Relaxed point defects in Si2Se (Cmcm)

Each is one defect in a periodic cell, named by the atoms that it adds and removes. Nearby atoms may have rearranged, and its site needn't be the most stable one. Unless it was free, the lattice is the bulk crystal's, which may come from another functional.

One interstitial Pd atom (PdSe18Si36, charge +2, atomic moments summing to 1.4 μB), relaxed in r2SCAN+rVV10:
55
Lattice="0 0 10.8172 -5.8629 -9.7253 0 5.8629 -9.7253 0" pbc="T T T"
Si 0.082 -18.789 0.895
Se -0.033 -13.232 0.89
Si -2.015 -9.066 0.893
Si 1.969 -9.009 0.894
Si -0.072 -7.749 0.897
Si 3.999 -7.749 0.897
Si -3.9 -7.645 0.896
Pd 1.969 -6.135 0.892
Se -2.015 -3.503 0.897
Se 1.801 -3.449 0.893
Se -1.85 -15.937 2.676
Se 1.963 -15.918 2.699
Si 0.012 -11.783 2.699
Si 3.91 -11.782 2.705
Si -1.943 -10.465 2.716
Si 1.96 -10.445 2.707
Se -0.084 -6.206 2.668
Si 0.003 -0.735 2.722
Si -3.898 -11.775 2.763
Si 0.004 -18.716 4.504
Se 0.021 -13.234 4.503
Si -1.964 -8.995 4.497
Si 1.958 -9 4.5
Si -3.909 -7.656 4.508
Si 0.008 -7.679 4.523
Si 3.901 -7.669 4.54
Se -1.963 -3.512 4.507
Se 1.963 -3.536 4.521
Se -1.964 -15.909 6.314
Se 1.96 -15.918 6.301
Si -3.907 -11.772 6.301
Si 0.003 -11.775 6.303
Si 3.911 -11.776 6.306
Si -1.945 -10.444 6.301
Si 1.957 -10.444 6.304
Se 0.014 -6.188 6.292
Si -0.007 -0.717 6.305
Si 0.005 -18.716 8.107
Se 0.007 -13.241 8.1
Si -1.966 -8.995 8.103
Si 1.949 -9.001 8.108
Si -3.911 -7.655 8.097
Si 0.001 -7.675 8.067
Si 3.895 -7.676 8.083
Se -1.976 -3.513 8.105
Se 1.943 -3.537 8.083
Si -3.899 -11.777 9.839
Se -1.857 -15.928 9.941
Se 1.957 -15.919 9.909
Si 0.011 -11.784 9.899
Si 3.911 -11.783 9.906
Si -1.944 -10.465 9.886
Si 1.958 -10.447 9.902
Se -0.097 -6.22 9.931
Si 0.005 -0.738 9.887

One interstitial Pd atom (PdSe18Si36, charge +4), relaxed in r2SCAN+rVV10:
55
Lattice="0 0 10.8172 -5.8629 -9.7253 0 5.8629 -9.7253 0" pbc="T T T"
Si 0.088 -18.787 0.882
Se -0.046 -13.257 0.892
Si -2.011 -9.08 0.902
Si 1.989 -9.074 0.894
Si -0.045 -7.807 0.915
Si 3.98 -7.786 0.879
Si -3.895 -7.641 0.89
Pd 1.96 -6.094 0.9
Se -2.025 -3.509 0.898
Se 1.711 -3.405 0.891
Se -1.943 -15.916 2.618
Se 1.906 -15.919 2.689
Si 0.028 -11.814 2.699
Si 3.936 -11.802 2.709
Si -1.922 -10.469 2.722
Si 1.973 -10.48 2.715
Se -0.031 -6.232 2.655
Si 0.004 -0.71 2.724
Si -3.889 -11.758 2.765
Si -0.021 -18.684 4.491
Se 0.03 -13.261 4.504
Si -1.959 -8.979 4.484
Si 1.951 -9.034 4.502
Si 0.031 -7.67 4.544
Si -3.919 -7.638 4.507
Si 3.855 -7.646 4.524
Se -1.927 -3.522 4.514
Se 1.976 -3.506 4.526
Se -1.963 -15.891 6.293
Se 1.983 -15.907 6.3
Si 0 -11.802 6.297
Si 3.923 -11.792 6.312
Si -3.908 -11.735 6.297
Si 1.955 -10.468 6.31
Si -1.926 -10.413 6.302
Se 0.037 -6.183 6.314
Si -0.027 -0.677 6.301
Si -0.006 -18.68 8.114
Se -0.038 -13.262 8.094
Si -1.947 -8.976 8.116
Si 1.959 -9.027 8.112
Si 0.034 -7.664 8.087
Si 3.862 -7.651 8.068
Si -3.904 -7.634 8.097
Se -1.987 -3.532 8.106
Se 1.912 -3.51 8.072
Si -3.897 -11.763 9.832
Se 2.043 -15.911 9.913
Si 0.007 -11.816 9.897
Si 3.921 -11.804 9.901
Si -1.939 -10.46 9.887
Si 1.952 -10.485 9.897
Si -0.005 -0.725 9.874
Se -1.922 -15.922 9.957
Se -0.013 -6.211 9.995

One interstitial Pd atom (PdSe18Si36, charge +1, atomic moments summing to 0.8 μB), relaxed in r2SCAN+rVV10:
55
Lattice="0 0 10.8172 -5.8629 -9.7253 0 5.8629 -9.7253 0" pbc="T T T"
Si 0.04 -18.763 0.883
Se -0.011 -13.249 0.894
Si 1.954 -9.056 0.894
Si -1.995 -9.037 0.907
Si -0.031 -7.755 0.91
Si 3.939 -7.755 0.877
Si -3.909 -7.667 0.892
Pd 1.955 -6.152 0.892
Se -1.952 -3.528 0.897
Se 1.95 -3.414 0.894
Se -1.901 -15.938 2.664
Se 1.931 -15.933 2.695
Si -0.005 -11.791 2.699
Si 3.914 -11.789 2.697
Si -3.909 -11.736 2.75
Si 1.954 -10.48 2.704
Si -1.946 -10.448 2.723
Se -0.084 -6.219 2.7
Si -0.009 -0.716 2.71
Si -0.009 -18.71 4.498
Se -0.002 -13.245 4.504
Si -1.96 -8.983 4.505
Si 1.945 -9.017 4.49
Si -3.918 -7.659 4.509
Si 0.006 -7.677 4.54
Si 3.883 -7.679 4.517
Se -1.945 -3.515 4.504
Se 1.959 -3.508 4.511
Se -1.977 -15.918 6.289
Se 1.954 -15.918 6.305
Si -3.91 -11.76 6.304
Si -0.007 -11.776 6.299
Si 3.912 -11.778 6.304
Si 1.953 -10.451 6.303
Si -1.949 -10.433 6.306
Se 0.023 -6.194 6.318
Si -0.008 -0.709 6.3
Si 0.004 -18.709 8.101
Se -0.014 -13.238 8.099
Si -1.948 -8.984 8.109
Si 1.962 -9.016 8.115
Si -3.901 -7.658 8.1
Si 0.024 -7.68 8.09
Si 3.902 -7.677 8.066
Se -1.956 -3.516 8.103
Se 1.948 -3.508 8.095
Se -1.869 -15.943 9.905
Se 1.979 -15.928 9.91
Si -0.01 -11.789 9.908
Si 3.91 -11.792 9.911
Si -3.911 -11.736 9.856
Si 1.95 -10.481 9.901
Si -1.948 -10.44 9.897
Se -0.054 -6.212 9.941
Si -0.011 -0.723 9.883

One interstitial Pd atom (PdSe18Si36, charge +3, atomic moments summing to 0.8 μB), relaxed in r2SCAN+rVV10:
55
Lattice="0 0 10.8172 -5.8629 -9.7253 0 5.8629 -9.7253 0" pbc="T T T"
Si 0.09 -18.79 0.885
Se -0.061 -13.243 0.892
Si -2.007 -9.077 0.904
Si 1.985 -9.014 0.894
Si -0.065 -7.751 0.912
Si 4.001 -7.747 0.889
Si -3.894 -7.644 0.897
Pd 1.97 -6.095 0.891
Se -2.047 -3.507 0.898
Se 1.701 -3.451 0.891
Se -1.873 -15.924 2.654
Se 1.942 -15.922 2.697
Si 0.027 -11.792 2.694
Si 3.921 -11.783 2.696
Si -1.935 -10.476 2.721
Si 1.967 -10.445 2.709
Se -0.101 -6.213 2.679
Si 0.008 -0.727 2.718
Si -3.889 -11.786 2.764
Si -0.005 -18.708 4.496
Se 0.018 -13.241 4.499
Si -1.972 -8.998 4.497
Si 1.944 -9.004 4.502
Si -3.921 -7.65 4.511
Si -0.006 -7.673 4.537
Si 3.878 -7.662 4.526
Se -1.959 -3.506 4.502
Se 1.955 -3.54 4.522
Se -1.95 -15.909 6.299
Se 1.979 -15.913 6.301
Si -3.899 -11.769 6.295
Si 0.013 -11.787 6.296
Si 3.922 -11.779 6.307
Si -1.936 -10.442 6.302
Si 1.96 -10.447 6.304
Se 0.027 -6.19 6.313
Si -0.006 -0.706 6.299
Si 0.014 -18.711 8.104
Se -0.017 -13.243 8.1
Si -1.958 -9.001 8.107
Si 1.961 -9.007 8.106
Si 0.01 -7.676 8.084
Si 3.898 -7.668 8.077
Si -3.902 -7.648 8.095
Se -1.998 -3.502 8.115
Se 1.923 -3.531 8.076
Si -3.886 -11.786 9.835
Se -1.846 -15.93 9.933
Se 2.013 -15.923 9.91
Si 0.021 -11.796 9.902
Si 3.918 -11.782 9.917
Si -1.935 -10.466 9.892
Si 1.956 -10.447 9.902
Si 0.012 -0.737 9.881
Se -0.078 -6.22 9.953

One interstitial Pd atom (PdSe40Si80), relaxed in r2SCAN+rVV10:
121
Lattice="0 0 -14.4229 9.7716 -9.7253 -7.2115 -9.7716 -9.7253 -7.2115" pbc="T T T"
Si 0.002 -18.735 -27.946
Se -1.951 -15.958 -26.142
Se 1.954 -15.958 -26.143
Si 0.008 -18.74 -24.344
Si -1.941 -17.425 -24.345
Si 1.956 -17.42 -24.341
Se -1.892 -15.964 -22.546
Se 1.952 -15.963 -22.537
Si -3.909 -11.763 -22.537
Si 0.002 -11.752 -22.537
Si 3.906 -11.753 -22.537
Si 0.015 -18.737 -20.733
Si -1.924 -17.415 -20.734
Si 1.956 -17.418 -20.73
Se -3.9 -13.228 -20.736
Se 0.017 -13.201 -20.724
Se 3.892 -13.201 -20.724
Si -5.863 -9.01 -20.735
Si -1.957 -9.006 -20.732
Si 1.955 -9.004 -20.719
Si 5.868 -9.006 -20.731
Se -1.932 -15.96 -18.929
Se 1.954 -15.962 -18.926
Si -3.912 -11.767 -18.935
Si 0.006 -11.746 -18.917
Si 3.901 -11.747 -18.917
Si -5.868 -10.455 -18.934
Si -1.963 -10.456 -18.937
Si 5.87 -10.456 -18.936
Si 1.954 -10.409 -18.887
Se -3.912 -6.232 -18.931
Se 0.002 -6.221 -18.947
Se 3.908 -6.222 -18.947
Si 0.003 -18.735 -17.127
Si -1.948 -17.417 -17.121
Si 1.955 -17.419 -17.12
Se -3.906 -13.213 -17.121
Se -0.017 -13.226 -17.131
Se 3.928 -13.226 -17.131
Si -5.867 -9.014 -17.133
Si -1.961 -9.012 -17.143
Si 5.873 -9.012 -17.143
Si 1.956 -8.948 -17.078
Si -3.919 -7.699 -17.134
Si -0.031 -7.666 -17.146
Si 3.943 -7.666 -17.146
Se -0.304 -6.165 -15.386
Se 4.21 -6.165 -15.386
Se -1.946 -15.956 -15.321
Se 1.954 -15.958 -15.32
Si 0.001 -11.761 -15.333
Si 3.906 -11.761 -15.333
Si -3.903 -11.748 -15.324
Si 1.954 -10.459 -15.328
Si -5.866 -10.448 -15.325
Si -1.946 -10.435 -15.326
Si 5.853 -10.436 -15.326
Se -3.975 -6.238 -15.335
Si -1.955 -2.037 -15.325
Si 1.954 -2.043 -15.331
Pd 1.953 -6.798 -14.365
Si -1.951 -17.418 -13.52
Si 1.955 -17.42 -13.519
Se -3.899 -13.209 -13.522
Se 0.01 -13.202 -13.514
Se 3.901 -13.202 -13.514
Si -5.873 -9.012 -13.522
Si -1.982 -8.994 -13.526
Si 1.958 -9.039 -13.523
Si 5.895 -8.994 -13.526
Si -3.935 -7.688 -13.523
Se -1.963 -3.504 -13.525
Se 1.955 -3.508 -13.529
Si -0.056 -7.675 -13.445
Si 3.968 -7.675 -13.447
Si -3.906 -11.748 -11.723
Si 0.005 -11.736 -11.715
Si 3.901 -11.736 -11.714
Si -5.868 -10.449 -11.717
Si -1.957 -10.43 -11.719
Si 1.953 -10.41 -11.685
Si 5.862 -10.43 -11.72
Se -3.932 -6.234 -11.717
Si -1.952 -2.043 -11.724
Si 1.954 -2.047 -11.721
Si 0.003 -0.73 -11.723
Se -0.083 -6.208 -11.643
Se 3.988 -6.208 -11.644
Se -3.895 -13.212 -9.924
Se -0.001 -13.208 -9.918
Se 3.912 -13.208 -9.918
Si -5.864 -9.009 -9.915
Si -1.96 -9.005 -9.906
Si 1.955 -8.973 -9.888
Si 5.87 -9.006 -9.906
Si -3.913 -7.691 -9.91
Si -0.015 -7.682 -9.874
Si 3.925 -7.682 -9.875
Se -1.954 -3.488 -9.91
Se 1.956 -3.502 -9.915
Si -5.865 -10.452 -8.112
Si -1.959 -10.449 -8.107
Si 1.954 -10.437 -8.102
Si 5.866 -10.449 -8.107
Se -3.918 -6.23 -8.11
Se -0.011 -6.222 -8.084
Se 3.919 -6.222 -8.085
Si -1.961 -2.024 -8.113
Si 1.954 -2.038 -8.116
Si 0.001 -0.723 -8.113
Si -3.91 -7.692 -6.308
Si -0.001 -7.694 -6.304
Si 3.911 -7.694 -6.304
Se -1.962 -3.483 -6.311
Se 1.956 -3.498 -6.313
Si -1.96 -2.023 -4.511
Si 1.953 -2.041 -4.51
Si 0.002 -0.724 -4.506
Se -1.966 -3.487 -2.712
Se 1.956 -3.501 -2.708
Si 0.001 -0.727 -0.901
